Relaxed point defects in PdGe64 (R-3m)

Each is one defect in a periodic cell, named by the atoms that it adds and removes. Nearby atoms may have rearranged, and its site needn't be the most stable one. Unless it was free, the lattice is the bulk crystal's, which may come from another functional.

One interstitial Br atom (BrGe64Pd, charge -1), loosely relaxed in r2SCAN:
66
Lattice="8.0602 4.6536 6.5719 -8.0602 4.6536 6.5719 0 -9.3071 6.5719" pbc="T T T"
Ge 0.022 -2.359 2.884
Ge 2.014 1.112 2.936
Ge -2.087 1.087 2.974
Ge -0.032 -0.042 3.713
Ge 0.949 -6.361 5.874
Ge 6.239 3.378 6.028
Ge 2.224 -3.274 6.12
Ge -1.963 3.472 6.091
Ge -2.033 -3.366 6.19
Ge -4.055 0.011 6.206
Ge -0.001 -0.002 6.17
Ge 4.122 0.077 6.191
Ge -5.997 3.407 6.158
Ge 2.037 3.481 6.158
Br -1.654 -6.316 6.684
Ge 0.176 -4.24 7.007
Ge -2.058 -1.094 7.027
Ge 2.086 -1.025 6.992
Ge -3.977 2.314 6.968
Ge 0.015 2.313 6.968
Ge 4.13 2.395 6.965
Ge -4.04 -4.667 9.433
Ge 0.047 -4.624 9.436
Ge -6.036 -1.179 9.387
Ge -4.001 2.33 9.429
Ge 0.002 2.309 9.436
Ge 4.063 2.33 9.443
Ge -2.02 5.764 9.389
Ge 4.042 -4.679 9.452
Ge -2.033 -1.175 9.482
Ge 2.019 -1.166 9.45
Ge 6.051 -1.2 9.531
Ge 1.986 5.772 9.471
Ge -1.994 -5.836 10.196
Ge 2.028 1.162 10.241
Ge 2.026 -5.842 10.265
Ge -4.063 -2.351 10.285
Ge 3.996 -2.361 10.305
Ge -0.014 -2.329 10.292
Ge -6.009 1.147 10.252
Ge -2.015 1.154 10.284
Ge 6.058 1.157 10.298
Ge -4.021 4.631 10.311
Ge -0.036 4.617 10.291
Ge 3.974 4.61 10.362
Ge -0.119 -2.314 12.741
Ge 1.992 1.214 12.694
Ge -4.095 -2.386 12.759
Ge 3.687 -2.315 12.751
Ge -2.013 1.153 12.751
Ge -0.003 4.567 12.752
Pd 7.595 -3.811 12.858
Ge -2.086 -3.55 13.516
Ge 0 0.005 13.54
Ge 3.945 0.057 13.542
Ge 2.015 3.483 13.537
Ge -6.066 -3.644 13.639
Ge 1.78 -3.546 13.592
Ge -4.027 -0.027 13.561
Ge -2.036 3.45 13.63
Ge 0.068 6.853 13.566
Ge 5.256 -3.959 13.817
Ge 0.043 -0.022 15.988
Ge -1.984 -1.225 16.74
Ge 2.022 -1.204 16.841
Ge 0.045 2.281 16.822

One interstitial Br atom (BrGe64Pd, charge +1), loosely relaxed in r2SCAN:
66
Lattice="8.0602 4.6536 6.5719 -8.0602 4.6536 6.5719 0 -9.3071 6.5719" pbc="T T T"
Ge 0.049 -2.301 2.881
Ge -2.047 1.164 2.923
Ge 2.071 1.16 2.988
Ge 0 0.018 3.695
Ge -2.642 -3.096 5.884
Ge -0.521 -6.723 5.997
Ge -4.237 0.208 6.149
Ge 2.2 -3.59 6.165
Ge -0.04 -0.028 6.152
Ge 3.946 -0.042 6.188
Ge 5.972 3.391 6.174
Ge -5.956 3.544 6.157
Ge -1.974 3.495 6.15
Ge 2.058 3.491 6.342
Ge 1.952 -1.262 6.996
Ge -2.232 -0.879 6.962
Ge 0.005 2.296 6.989
Ge 3.994 2.25 7.086
Ge -4.011 2.454 7.07
Ge 0.951 -5.382 7.324
Br -0.854 -3.442 7.402
Ge 4.082 -4.672 9.444
Ge -3.981 -4.625 9.399
Ge -2.033 -1.163 9.437
Ge 5.993 -1.16 9.374
Ge -0.007 2.331 9.443
Ge 2 5.851 9.447
Ge -6.071 -1.162 9.452
Ge 1.985 -1.178 9.453
Ge -4.008 2.312 9.521
Ge 4.027 2.33 9.509
Ge -2.024 5.804 9.459
Ge 0.223 -4.82 9.697
Ge 4.009 -2.338 10.227
Ge 6.082 1.169 10.179
Ge -1.981 -5.814 10.254
Ge -0.002 -2.377 10.275
Ge -4.046 -2.321 10.252
Ge -6.037 1.138 10.294
Ge -1.985 1.141 10.307
Ge 1.987 1.155 10.272
Ge -4.012 4.623 10.32
Ge -0.004 4.663 10.255
Ge 3.982 4.682 10.282
Ge 2.213 -5.901 10.522
Ge -3.941 -2.325 12.709
Ge -0.027 -2.303 12.737
Ge 3.935 -2.316 12.679
Ge 1.91 1.172 12.732
Ge -0.047 4.654 12.711
Ge -1.922 1.198 12.751
Pd -7.977 -4.415 12.929
Ge -3.842 -0.008 13.541
Ge 3.885 -0.003 13.518
Ge -2.068 3.514 13.516
Ge 5.825 -3.565 13.633
Ge -1.989 -3.518 13.573
Ge 1.957 -3.461 13.58
Ge -0.01 -0.006 13.606
Ge 1.947 3.499 13.566
Ge 0.047 6.96 13.568
Ge -6.02 -3.176 13.707
Ge 0.03 -0.016 16.064
Ge -0.07 2.349 16.747
Ge 2.089 -1.145 16.844
Ge -1.997 -1.185 16.859

One interstitial Br atom (BrGe64Pd, atomic moments summing to 0.6 μB), loosely relaxed in r2SCAN:
66
Lattice="8.0602 4.6536 6.5719 -8.0602 4.6536 6.5719 0 -9.3071 6.5719" pbc="T T T"
Ge -0.02 -2.371 2.92
Ge -1.995 1.175 2.863
Ge 2.155 1.036 3.105
Ge 0.002 -0.031 3.691
Ge -0.944 -6.27 5.793
Ge -6.209 3.301 6.066
Ge 6.082 3.463 6.148
Ge 1.988 -3.463 6.186
Ge -2.232 -3.263 6.185
Ge -0.012 -0.005 6.163
Ge -4.087 0.081 6.169
Ge -2.022 3.479 6.175
Ge 2.003 3.474 6.21
Ge 4.066 -0.006 6.298
Ge 2.01 -1.151 7.006
Ge -2.097 -1.008 7.031
Ge -0.02 2.302 7.001
Ge 4.032 2.34 7.023
Ge -4.089 2.389 7.009
Ge -0.193 -4.172 7.116
Br 1.03 -6.617 7.504
Ge 2.039 5.726 9.445
Ge -4.036 -4.689 9.451
Ge 4.023 -4.689 9.473
Ge -6.026 -1.176 9.46
Ge -2.027 -1.16 9.486
Ge 2.004 -1.162 9.466
Ge 6.087 -1.249 9.529
Ge -4.047 2.314 9.486
Ge -0.014 2.284 9.464
Ge 4.047 2.306 9.472
Ge -1.989 5.771 9.47
Ge -0.004 -4.572 9.566
Ge -2.015 -5.813 10.284
Ge 2.024 -5.843 10.338
Ge -4.031 -2.37 10.275
Ge 4.002 -2.36 10.281
Ge -6.061 1.142 10.3
Ge -2.04 1.145 10.299
Ge 6.027 1.118 10.312
Ge 2.019 1.156 10.292
Ge 0.012 4.599 10.295
Ge 4.072 4.629 10.282
Ge -0.012 -2.279 10.356
Ge -3.913 4.569 10.449
Pd -7.817 -4.004 12.404
Ge -3.927 -2.4 12.731
Ge 3.936 -2.4 12.745
Ge 0.012 -2.309 12.786
Ge -2.093 1.111 12.754
Ge 1.983 1.143 12.756
Ge -0.04 4.529 12.764
Ge -1.941 -3.516 13.575
Ge 1.962 -3.526 13.582
Ge 5.952 -3.529 13.554
Ge -4.092 -0.072 13.583
Ge -0.049 -0.008 13.554
Ge 3.976 -0.047 13.564
Ge -2.047 3.402 13.633
Ge 2.02 3.466 13.573
Ge -0.095 6.824 13.613
Ge -5.54 -3.933 13.79
Ge 0.016 -0.084 15.988
Ge 2.02 -1.265 16.767
Ge -2.013 -1.209 16.832
Ge 0.101 2.211 16.853
